Relaxed structures: Pm-3m LaPd3(110) on I4/mcm BaTe2(101)

5 cells of LaPd3(110) on 3 of BaTe2(101), with [1-1-1] along [010]; the film is strained by +3.8% and −3.4% in the plane and +0.2% along its normal. The learned potential PET-MAD placed the film on the substrate, for up to three pairs of terminations. DFT then relaxed up to 6 Å on each side of the interface, with the rest of the substrate held and the rest of the film rigid, and the same atoms of each slab alone.

The interface (24 Ba, 20 La, 60 Pd and 48 Te atoms), relaxed in r2SCAN+rVV10:
152
Lattice="3.8305 6.1039 0 -16.5052 6.1039 0 0 0 46.08" pbc="T T F"
Te -9.403 5.856 6.68
Te -2.625 5.856 6.68
Te -12.352 11.96 6.68
Ba -2.439 2.072 7.409
Ba -12.166 8.176 7.409
Ba -5.387 8.176 7.409
Te -11.795 4.545 7.828
Te -5.017 4.546 7.828
Te 1.762 4.546 7.828
Te -7.003 3.308 9.674
Te -0.224 3.308 9.674
Te -9.951 9.412 9.674
Ba -9.409 5.922 10.147
Ba -2.631 5.922 10.147
Ba -12.357 12.026 10.147
Te -12.812 6.913 10.79
Te -6.034 6.913 10.79
Te 0.745 6.914 10.79
Te -3.099 3.11 12.38
Te -12.825 9.214 12.38
Te -6.047 9.214 12.38
Ba -6.488 4.071 13.014
Ba 0.291 4.071 13.014
Ba -9.436 10.175 13.014
Te -15.606 6.705 13.648
Te -8.828 6.705 13.648
Te -2.049 6.705 13.648
Te -10.927 5.691 15.185
Te -4.148 5.691 15.185
Te 2.631 5.691 15.185
Ba -3.54 2.221 15.819
Ba -13.266 8.325 15.819
Ba -6.488 8.325 15.819
Te -6.929 3.183 16.453
Te -0.15 3.183 16.453
Te -9.877 9.287 16.453
Te -13.707 5.514 17.991
Te -6.929 5.514 17.991
Te -0.15 5.514 17.991
Ba -0.592 0.371 18.625
Ba -10.318 6.475 18.625
Ba -3.54 6.475 18.625
Te -2.931 3.005 19.259
Te -12.658 9.109 19.259
Te -5.88 9.109 19.259
Te -5.03 1.991 20.796
Te -14.757 8.095 20.796
Te -7.979 8.095 20.796
Ba -7.37 4.625 21.43
Ba -0.592 4.625 21.43
Ba -10.318 10.729 21.43
Te -10.759 5.587 22.064
Te -3.981 5.587 22.064
Te 2.798 5.587 22.064
Te -10.71 7.971 23.514
Te -0.955 1.831 23.612
Te -3.886 7.933 23.577
Ba -7.314 8.814 24.142
Ba -4.348 2.763 24.205
Ba -14.097 8.836 24.216
Te -6.809 5.297 24.843
Te -13.764 5.203 24.872
Te -0.021 5.321 25.049
Ba -11.117 6.595 26.617
Te -8.776 4.183 26.671
Te -11.759 10.137 26.797
Ba -1.29 0.604 26.945
Ba -4.449 6.898 26.878
Te -1.721 4.426 27.196
Te -7.95 8.411 27.556
Te -5.108 2.735 27.669
Te -14.521 7.959 27.672
Pd -7.326 3.885 28.987
Pd -0.365 2.822 29.069
Pd -2.165 6.513 29.069
Pd -6.065 9.282 29.149
Pd -13.768 10.145 29.098
Pd -11.331 11.556 29.109
Pd -3.04 1.882 29.183
Pd -4.663 5.073 29.215
Pd -12.487 6.863 29.249
Pd -9.868 7.715 29.22
La -7.197 6.511 30.226
La 0.222 5.336 30.254
La -8.939 10.242 30.254
Pd -0.904 0.45 30.471
Pd -4.317 7.637 30.504
Pd -2.47 4.151 30.603
Pd -10.102 5.419 30.602
Pd -11.712 9.133 30.638
La -5.348 2.807 30.831
La -14.632 7.855 30.822
Pd -7.788 4.112 31.887
Pd -6.694 8.964 31.915
Pd -3.042 1.619 32.038
Pd -0.367 2.949 32.035
Pd 2.474 4.203 32.028
Pd -4.946 5.352 32.048
Pd -9.389 7.819 32
Pd -2.063 6.498 32.067
Pd -12.266 6.561 32.052
Pd -11.172 11.462 32.056
Pd -7.201 6.541 33.408
Pd -8.908 10.219 33.439
La -0.837 0.449 33.496
La -2.61 4.125 33.518
La -9.977 5.336 33.467
Pd 0.203 5.338 33.454
La -4.435 7.789 33.451
La -11.691 9.01 33.496
Pd -5.439 2.899 33.598
Pd -14.535 7.802 33.597
Pd -3.118 1.685 34.981
Pd -0.33 2.895 34.977
Pd -7.698 4.115 34.977
Pd 2.482 4.126 34.981
Pd -4.886 5.347 34.981
Pd -12.255 6.568 34.981
Pd -2.099 6.557 34.977
Pd -9.467 7.778 34.977
Pd -6.655 9.009 34.981
Pd -11.236 11.44 34.977
La -5.405 2.899 36.421
La 0.194 5.34 36.421
La -7.174 6.561 36.421
La -14.542 7.782 36.421
La -8.943 10.224 36.421
Pd -0.839 0.464 36.513
Pd -2.607 4.126 36.513
Pd -9.976 5.347 36.513
Pd -4.376 7.788 36.513
Pd -11.744 9.009 36.513
Pd -3.053 1.719 37.995
Pd -0.392 2.869 37.997
Pd -7.76 4.09 37.997
Pd 2.546 4.161 37.995
Pd -4.822 5.381 37.995
Pd -2.161 6.532 37.997
Pd -12.19 6.602 37.995
Pd -9.529 7.753 37.997
Pd -6.591 9.044 37.995
Pd -11.298 11.415 37.997
Pd -5.408 2.903 39.204
Pd 0.191 5.345 39.204
Pd -7.177 6.565 39.204
Pd -14.545 7.786 39.204
Pd -8.946 10.228 39.204
La -0.831 0.466 39.427
La -2.6 4.129 39.427
La -9.968 5.349 39.427
La -4.369 7.791 39.427
La -11.737 9.012 39.427

The strained slab of Pm-3m LaPd3(110) alone (20 La and 60 Pd atoms), relaxed in r2SCAN+rVV10:
80
Lattice="3.8305 6.1039 0 -16.5052 6.1039 0 0 0 24" pbc="T T F"
Pd -2.995 1.711 6.937
Pd -0.472 2.852 6.937
Pd -7.84 4.073 6.937
Pd 2.604 4.152 6.937
Pd -4.764 5.373 6.937
Pd -2.241 6.515 6.937
Pd -12.132 6.594 6.937
Pd -9.609 7.736 6.937
Pd -6.533 9.036 6.937
Pd -11.378 11.398 6.937
La -5.418 2.892 8.03
La 0.181 5.334 8.03
La -7.187 6.555 8.03
La -14.555 7.776 8.03
La -8.956 10.217 8.03
Pd -0.849 0.45 8.244
Pd -2.618 4.113 8.244
Pd -9.986 5.333 8.244
Pd -4.387 7.775 8.244
Pd -11.755 8.996 8.244
Pd -3.185 1.656 9.692
Pd -0.282 2.908 9.691
Pd -7.651 4.129 9.691
Pd 2.414 4.098 9.692
Pd -4.954 5.318 9.692
Pd -12.322 6.539 9.692
Pd -2.051 6.571 9.691
Pd -9.419 7.791 9.691
Pd -6.723 8.981 9.692
Pd -11.188 11.454 9.691
La -0.85 0.451 11.095
Pd -5.418 2.893 11.121
La -2.619 4.113 11.095
La -9.987 5.334 11.095
Pd 0.181 5.334 11.121
Pd -7.187 6.555 11.121
Pd -14.555 7.776 11.121
La -4.387 7.775 11.095
La -11.755 8.996 11.095
Pd -8.956 10.217 11.121
Pd -3.128 1.677 12.603
Pd -0.341 2.887 12.6
Pd -7.709 4.107 12.6
Pd 2.471 4.118 12.603
Pd -4.897 5.339 12.603
Pd -2.11 6.549 12.6
Pd -12.265 6.56 12.603
Pd -9.478 7.77 12.6
Pd -6.666 9.001 12.603
Pd -11.246 11.432 12.6
La -5.416 2.891 14.043
La 0.183 5.332 14.043
La -7.185 6.553 14.043
La -14.553 7.774 14.043
La -8.954 10.216 14.043
Pd -0.849 0.456 14.136
Pd -2.618 4.118 14.136
Pd -9.986 5.339 14.136
Pd -4.387 7.78 14.136
Pd -11.755 9.001 14.136
Pd -3.064 1.711 15.617
Pd -0.403 2.861 15.619
Pd -7.771 4.082 15.619
Pd 2.535 4.153 15.617
Pd -4.833 5.373 15.617
Pd -2.172 6.524 15.619
Pd -12.201 6.594 15.617
Pd -9.54 7.745 15.619
Pd -6.602 9.036 15.617
Pd -11.309 11.407 15.619
Pd -5.419 2.895 16.826
Pd 0.181 5.337 16.826
Pd -7.188 6.557 16.826
Pd -14.556 7.778 16.826
Pd -8.956 10.22 16.826
La -0.842 0.458 17.049
La -2.611 4.121 17.049
La -9.979 5.341 17.049
La -4.38 7.783 17.049
La -11.748 9.004 17.049

The interface (24 Ba, 20 La, 60 Pd and 48 Te atoms), relaxed in r2SCAN+rVV10:
152
Lattice="3.8305 6.1039 0 -16.5052 6.1039 0 0 0 48" pbc="T T F"
Te -9.403 5.856 7.314
Te -2.625 5.856 7.314
Te -12.352 11.96 7.314
Ba -2.439 2.072 8.043
Ba -12.166 8.176 8.043
Ba -5.387 8.176 8.043
Te -11.795 4.545 8.462
Te -5.017 4.546 8.462
Te 1.762 4.546 8.462
Te -7.003 3.308 10.308
Te -0.224 3.308 10.308
Te -9.951 9.412 10.308
Ba -9.409 5.922 10.781
Ba -2.631 5.922 10.781
Ba -12.357 12.026 10.781
Te -12.812 6.913 11.424
Te -6.034 6.913 11.424
Te 0.745 6.914 11.424
Te -3.099 3.11 13.014
Te -12.825 9.214 13.014
Te -6.047 9.214 13.014
Ba -6.488 4.071 13.648
Ba 0.291 4.071 13.648
Ba -9.436 10.175 13.648
Te -15.606 6.705 14.282
Te -8.828 6.705 14.282
Te -2.049 6.705 14.282
Te -10.927 5.691 15.819
Te -4.148 5.691 15.819
Te 2.631 5.691 15.819
Ba -3.54 2.221 16.453
Ba -13.266 8.325 16.453
Ba -6.488 8.325 16.453
Te -6.929 3.183 17.087
Te -0.15 3.183 17.087
Te -9.877 9.287 17.087
Te -13.707 5.514 18.625
Te -6.929 5.514 18.625
Te -0.15 5.514 18.625
Ba -0.592 0.371 19.259
Ba -10.318 6.475 19.259
Ba -3.54 6.475 19.259
Te -2.931 3.005 19.893
Te -12.658 9.109 19.893
Te -5.88 9.109 19.893
Te -5.03 1.991 21.43
Te -14.757 8.095 21.43
Te -7.979 8.095 21.43
Ba -7.37 4.625 22.064
Ba -0.592 4.625 22.064
Ba -10.318 10.729 22.064
Te -10.759 5.587 22.698
Te -3.981 5.587 22.698
Te 2.798 5.587 22.698
Te -0.92 1.861 24.183
Te -10.6 7.964 24.212
Te -3.842 7.97 24.17
Ba -14.075 8.762 24.731
Ba -7.236 8.883 24.812
Ba -4.309 2.619 24.853
Te -6.545 5.307 25.444
Te -0.096 5.102 25.538
Te -13.475 5.278 25.52
Ba -1.226 0.541 27.391
Te -2.13 4.037 27.392
Ba -4.284 6.906 27.462
Te -8.359 4.61 27.587
Ba -11.145 7.09 27.562
Te -0.882 7.741 28.22
Te -14.805 8.537 28.157
Te -7.42 8.364 28.281
Te -11.065 10.708 28.26
Pd -10.637 4.697 29.371
Pd 1.392 4.808 29.399
Pd -2.431 5.617 29.576
Pd -7.066 5.947 29.66
Pd -14.867 6.554 30.077
La -0.732 3.408 30.559
La -4.719 3.623 30.604
Pd -0.1 6.641 30.63
La -8.666 3.291 30.695
Pd -12.23 6.511 30.681
La -13.079 9.463 30.713
La -9.15 9.611 30.679
Pd -0.975 0.517 30.839
Pd -9.367 6.629 30.809
Pd -4.733 6.526 30.862
Pd -6.963 7.9 32.136
Pd -6.801 4.917 32.244
Pd -2.751 8.011 32.176
Pd -2.657 2.202 32.345
Pd -10.808 4.73 32.275
Pd 1.301 4.838 32.273
Pd -2.724 5.029 32.274
Pd -15.152 8.086 32.301
Pd -11.157 11.088 32.304
Pd -11.011 8.237 32.381
La -0.573 0.422 33.72
Pd -8.751 3.408 33.676
Pd -4.747 3.49 33.685
Pd -0.653 3.495 33.717
La -12.969 6.504 33.652
La -8.911 6.486 33.7
La -0.734 6.523 33.667
Pd -13.125 9.568 33.709
Pd -8.987 9.562 33.709
La -4.833 6.523 33.761
Pd -2.627 1.948 35.191
Pd -10.88 5 35.191
Pd -6.813 5 35.191
Pd -2.746 5 35.191
Pd 1.321 5 35.191
Pd -15.065 8.052 35.191
Pd -10.998 8.052 35.191
Pd -6.931 8.052 35.191
Pd -2.864 8.052 35.191
Pd -11.117 11.104 35.191
La -8.785 3.474 36.646
La -4.718 3.474 36.646
La -0.651 3.474 36.646
La -13.089 9.578 36.646
La -9.022 9.578 36.646
Pd -0.536 0.398 36.697
Pd -12.974 6.501 36.697
Pd -8.907 6.501 36.697
Pd -4.84 6.501 36.697
Pd -0.773 6.501 36.697
Pd -2.624 1.862 38.079
Pd -15.062 7.966 38.079
Pd -10.995 7.966 38.079
Pd -6.928 7.966 38.079
Pd -2.86 7.966 38.079
Pd -10.882 5.097 38.166
Pd -6.815 5.096 38.166
Pd -2.748 5.096 38.166
Pd 1.319 5.097 38.166
Pd -11.119 11.2 38.166
Pd -8.796 3.582 39.443
Pd -4.728 3.582 39.443
Pd -0.661 3.582 39.443
Pd -13.099 9.686 39.443
Pd -9.032 9.686 39.443
La -0.572 0.424 39.795
La -13.01 6.528 39.795
La -8.942 6.528 39.795
La -4.875 6.528 39.795
La -0.808 6.528 39.795
Pd -2.687 2.377 40.729
Pd 1.38 2.378 40.729
Pd -11.058 8.481 40.729
Pd -6.991 8.481 40.729
Pd -2.924 8.481 40.729

The strained slab of Pm-3m LaPd3(110) alone (20 La and 60 Pd atoms), relaxed in r2SCAN+rVV10:
80
Lattice="3.8305 6.1039 0 -16.5052 6.1039 0 0 0 25.6" pbc="T T F"
Pd 1.686 4.831 7.153
Pd -10.107 5.025 7.212
Pd -7.3 5.54 7.665
Pd -14.54 6.557 8.018
Pd -2.242 6.575 8.051
Pd 0.369 6.862 8.167
La -4.849 9.162 8.199
La -0.656 3.51 8.334
Pd -11.906 6.63 8.323
La -13.051 9.341 8.338
La -8.974 9.876 8.278
La -4.767 3.354 8.36
Pd -9.196 7.16 8.55
Pd -0.674 0.557 8.603
Pd -4.881 6.309 8.605
Pd -10.7 4.78 9.937
Pd 1.39 4.899 9.931
Pd -6.907 8.029 9.853
Pd -2.792 4.88 10.004
Pd -15.173 8.198 10.012
Pd -11.188 11.062 10.028
Pd -2.549 2.185 10.121
Pd -6.768 4.8 10.098
Pd -2.922 8.131 10.069
Pd -10.995 8.379 10.147
La -12.945 6.517 11.295
La -0.744 6.512 11.27
Pd -8.801 3.401 11.414
Pd -4.711 3.428 11.436
Pd -0.603 3.554 11.428
La -8.869 6.482 11.38
Pd -13.141 9.573 11.425
Pd -8.903 9.6 11.37
La -0.537 0.424 11.48
La -4.842 6.496 11.494
Pd -2.611 1.931 12.914
Pd -10.864 4.983 12.914
Pd -6.796 4.983 12.914
Pd -2.729 4.983 12.914
Pd 1.338 4.983 12.914
Pd -15.049 8.035 12.914
Pd -10.982 8.035 12.914
Pd -6.915 8.035 12.914
Pd -2.848 8.035 12.914
Pd -11.1 11.087 12.914
Pd -0.52 0.381 14.42
La -8.768 3.458 14.37
La -4.701 3.458 14.37
La -0.634 3.458 14.37
Pd -12.958 6.485 14.42
Pd -8.891 6.485 14.42
Pd -4.824 6.485 14.42
Pd -0.757 6.485 14.42
La -13.072 9.561 14.37
La -9.005 9.561 14.37
Pd -2.607 1.845 15.802
Pd -15.045 7.949 15.802
Pd -10.978 7.949 15.802
Pd -6.911 7.949 15.802
Pd -2.844 7.949 15.802
Pd -10.866 5.08 15.889
Pd -6.799 5.08 15.889
Pd -2.732 5.08 15.889
Pd 1.335 5.08 15.889
Pd -11.103 11.184 15.889
Pd -8.779 3.566 17.166
Pd -4.712 3.566 17.166
Pd -0.645 3.566 17.166
Pd -13.083 9.67 17.166
Pd -9.016 9.669 17.166
La -0.555 0.408 17.519
La -12.993 6.512 17.519
La -8.926 6.512 17.519
La -4.859 6.512 17.519
La -0.792 6.512 17.519
Pd -2.671 2.361 18.452
Pd 1.397 2.361 18.452
Pd -11.041 8.465 18.452
Pd -6.974 8.465 18.452
Pd -2.907 8.465 18.452
